Relaxed crystal structures

AsP3 (R3), relaxed in r2SCAN:
{"group": "R3", "cell": {"a": 7.928, "c": 4.57}, "sites": [["As", "3a", 0, 0, 0], ["P", "9b", 0.2024, 0.9008, 0.2377]]}

As3P (R3), relaxed in r2SCAN:
{"group": "R3", "cell": {"a": 7.897, "c": 5.148}, "sites": [["P", "3a", 0, 0, 0], ["As", "9b", 0.1902, 0.8825, 0.2001]]}

CsK2P (P-3m1), relaxed in r2SCAN:
{"group": "P-3m1", "cell": {"a": 5.741, "c": 10.789}, "sites": [["P", "2d", "1/3", "2/3", 0.2321], ["K", "2c", 0, 0, 0.2255], ["K", "2d", "1/3", "2/3", 0.9256], ["Cs", "2d", "1/3", "2/3", 0.5933]]}

CsK2P (P63mc), relaxed in r2SCAN:
{"group": "P6_3mc", "cell": {"a": 5.779, "c": 10.692}, "sites": [["P", "2b", "1/3", "2/3", 0.25], ["K", "2a", 0, 0, 0.2498], ["K", "2b", "1/3", "2/3", 0.9214], ["Cs", "2b", "1/3", "2/3", 0.5862]]}
